Relaxed structures: P-3m1 HfS2(0001) on Pnnm FeSe2(010)

6 cells of HfS2(0001) on 4 of FeSe2(010), with [11-20] along [001]; the film is strained by +1.2% and −1.6% in the plane and +0.4% along its normal. The learned potential PET-MAD placed the film on the substrate, for up to three pairs of terminations. DFT then relaxed up to 6 Å on each side of the interface, with the rest of the substrate held and the rest of the film rigid, and the same atoms of each slab alone.

The interface (32 Fe, 24 Hf, 48 S and 64 Se atoms), relaxed in r2SCAN+rVV10:
168
Lattice="3.5716 0 0 0 19.0815 0 0 0 60.48" pbc="T T F"
Se 3.571 3.744 7.625
Se 3.571 8.515 7.625
Se 3.571 13.285 7.625
Se 3.571 18.055 7.625
Fe 1.784 2.478 8.526
Fe 1.784 7.248 8.526
Fe 1.784 12.019 8.526
Fe 1.784 16.789 8.526
Se 3.57 1.02 9.102
Se 3.57 5.79 9.102
Se 3.57 10.561 9.102
Se 3.57 15.331 9.102
Se 1.784 3.416 10.534
Se 1.784 8.186 10.534
Se 1.784 12.956 10.534
Se 1.784 17.727 10.534
Fe 3.57 4.764 11.287
Fe 3.57 9.534 11.287
Fe 3.57 14.305 11.287
Fe 3.57 19.075 11.287
Se 1.784 1.367 12.035
Se 1.784 6.137 12.035
Se 1.784 10.908 12.035
Se 1.784 15.678 12.035
Se 0 3.752 13.404
Se 0 8.523 13.404
Se 0 13.293 13.404
Se 0 18.063 13.404
Fe 1.786 2.385 14.154
Fe 1.786 7.156 14.154
Fe 1.786 11.926 14.154
Fe 1.786 16.696 14.154
Se 0 1.018 14.904
Se 0 5.788 14.904
Se 0 10.559 14.904
Se 0 15.329 14.904
Se 1.786 3.403 16.276
Se 1.786 8.174 16.276
Se 1.786 12.944 16.276
Se 1.786 17.715 16.276
Fe 0 0 17.027
Fe 0 4.77 17.027
Fe 0 9.541 17.027
Fe 0 14.311 17.027
Se 1.786 1.367 17.777
Se 1.786 6.137 17.777
Se 1.786 10.908 17.777
Se 1.786 15.678 17.777
Se 0 3.752 19.149
Se 0 8.523 19.149
Se 0 13.293 19.149
Se 0 18.063 19.149
Fe 1.786 2.385 19.899
Fe 1.786 7.156 19.899
Fe 1.786 11.926 19.899
Fe 1.786 16.696 19.899
Se 0 1.018 20.649
Se 0 5.788 20.649
Se 0 10.559 20.649
Se 0 15.329 20.649
Se 1.786 3.403 22.021
Se 1.786 8.174 22.021
Se 1.786 12.944 22.021
Se 1.786 17.715 22.021
Fe 0 0 22.771
Fe 0 4.77 22.771
Fe 0 9.541 22.771
Fe 0 14.311 22.771
Se 1.786 1.367 23.522
Se 1.786 6.137 23.522
Se 1.786 10.908 23.522
Se 1.786 15.678 23.522
Se 0.004 3.749 24.887
Se 3.569 8.52 24.892
Se 3.568 13.29 24.89
Se 0.003 18.059 24.89
Fe 1.792 2.378 25.639
Fe 1.784 7.15 25.646
Fe 1.78 11.92 25.644
Fe 1.788 16.689 25.645
Se 0.009 1.027 26.378
Se 0.001 5.8 26.382
Se 3.564 10.569 26.384
Se 0 15.34 26.384
Se 1.799 3.407 27.791
Se 1.77 8.185 27.809
Se 1.773 12.952 27.8
Se 1.803 17.722 27.806
Fe 0.024 0.071 28.407
Fe 0.011 4.837 28.408
Fe 3.549 9.615 28.415
Fe 3.561 14.383 28.414
Se 1.819 1.354 29.259
Se 1.799 6.088 29.265
Se 1.753 10.895 29.274
Se 1.773 15.645 29.277
S 2.94 4.22 32.322
S 1.161 13.756 32.311
S 1.142 1.016 32.42
S 1.153 7.431 32.368
S 2.96 10.556 32.392
S 2.95 16.979 32.355
Hf 1.153 3.15 33.788
Hf 2.944 6.337 33.786
Hf 2.949 12.687 33.771
Hf 1.158 15.875 33.771
Hf 1.169 9.513 33.852
Hf 2.933 19.05 33.866
S 1.155 5.259 35.221
S 1.166 11.648 35.238
S 2.947 14.797 35.204
S 2.936 2.108 35.251
S 2.949 8.418 35.272
S 1.153 17.941 35.277
S 1.158 1 38.244
S 2.944 4.18 38.244
S 1.158 7.36 38.244
S 2.944 10.541 38.244
S 1.158 13.721 38.244
S 2.944 16.901 38.244
Hf 1.16 3.111 39.686
Hf 2.946 6.291 39.686
Hf 1.16 9.471 39.686
Hf 2.946 12.651 39.686
Hf 1.16 15.832 39.686
Hf 2.946 19.012 39.686
S 2.945 2.038 41.126
S 1.159 5.218 41.126
S 2.945 8.399 41.126
S 1.159 11.579 41.126
S 2.945 14.759 41.126
S 1.159 17.939 41.126
S 1.158 1 44.153
S 2.944 4.18 44.153
S 1.158 7.36 44.153
S 2.944 10.541 44.153
S 1.158 13.721 44.153
S 2.944 16.901 44.153
Hf 1.16 3.111 45.594
Hf 2.946 6.291 45.594
Hf 1.16 9.471 45.594
Hf 2.946 12.651 45.594
Hf 1.16 15.832 45.594
Hf 2.946 19.012 45.594
S 2.945 2.038 47.034
S 1.159 5.218 47.034
S 2.945 8.399 47.034
S 1.159 11.579 47.034
S 2.945 14.759 47.034
S 1.159 17.939 47.034
S 1.154 0.963 50.043
S 2.94 4.143 50.043
S 1.154 7.324 50.043
S 2.94 10.504 50.043
S 1.154 13.684 50.043
S 2.94 16.864 50.043
Hf 1.155 3.068 51.482
Hf 2.941 6.248 51.482
Hf 1.155 9.428 51.482
Hf 2.941 12.608 51.482
Hf 1.155 15.789 51.482
Hf 2.941 18.969 51.482
S 2.943 1.998 52.921
S 1.157 5.178 52.921
S 2.943 8.359 52.921
S 1.157 11.539 52.921
S 2.943 14.719 52.921
S 1.157 17.899 52.921

The strained slab of P-3m1 HfS2(0001) alone (24 Hf and 48 S atoms), relaxed in r2SCAN+rVV10:
72
Lattice="3.5716 0 0 0 19.0815 0 0 0 33.6" pbc="T T F"
S 1.157 1.048 6.524
S 2.943 4.229 6.525
S 1.155 7.41 6.524
S 2.943 10.589 6.525
S 1.157 13.769 6.525
S 2.942 16.951 6.524
Hf 1.158 3.153 7.964
Hf 2.937 6.334 7.963
Hf 1.157 9.514 7.964
Hf 2.944 12.694 7.966
Hf 1.157 15.874 7.963
Hf 2.944 19.055 7.965
S 2.944 2.085 9.404
S 1.156 5.265 9.402
S 2.944 8.445 9.403
S 1.157 11.625 9.403
S 2.943 14.806 9.402
S 1.157 17.986 9.402
S 1.159 1.008 12.4
S 2.945 4.188 12.4
S 1.159 7.369 12.4
S 2.945 10.549 12.4
S 1.159 13.729 12.4
S 2.945 16.909 12.4
Hf 1.162 3.119 13.841
Hf 2.948 6.299 13.841
Hf 1.162 9.479 13.841
Hf 2.948 12.659 13.841
Hf 1.162 15.84 13.841
Hf 2.948 19.02 13.841
S 2.946 2.046 15.282
S 1.16 5.227 15.282
S 2.946 8.407 15.282
S 1.16 11.587 15.282
S 2.946 14.767 15.282
S 1.16 17.948 15.282
S 1.159 1.008 18.308
S 2.945 4.188 18.308
S 1.159 7.369 18.308
S 2.945 10.549 18.308
S 1.159 13.729 18.308
S 2.945 16.909 18.308
Hf 1.162 3.119 19.75
Hf 2.948 6.299 19.75
Hf 1.162 9.479 19.75
Hf 2.948 12.659 19.75
Hf 1.162 15.84 19.75
Hf 2.948 19.02 19.75
S 2.946 2.046 21.19
S 1.16 5.227 21.19
S 2.946 8.407 21.19
S 1.16 11.587 21.19
S 2.946 14.767 21.19
S 1.16 17.948 21.19
S 1.155 0.971 24.199
S 2.941 4.152 24.199
S 1.155 7.332 24.199
S 2.941 10.512 24.199
S 1.155 13.692 24.199
S 2.941 16.872 24.199
Hf 1.157 3.076 25.637
Hf 2.943 6.256 25.637
Hf 1.157 9.436 25.637
Hf 2.943 12.617 25.637
Hf 1.157 15.797 25.637
Hf 2.943 18.977 25.637
S 2.945 2.006 27.076
S 1.159 5.187 27.076
S 2.945 8.367 27.076
S 1.159 11.547 27.076
S 2.945 14.727 27.076
S 1.159 17.908 27.076
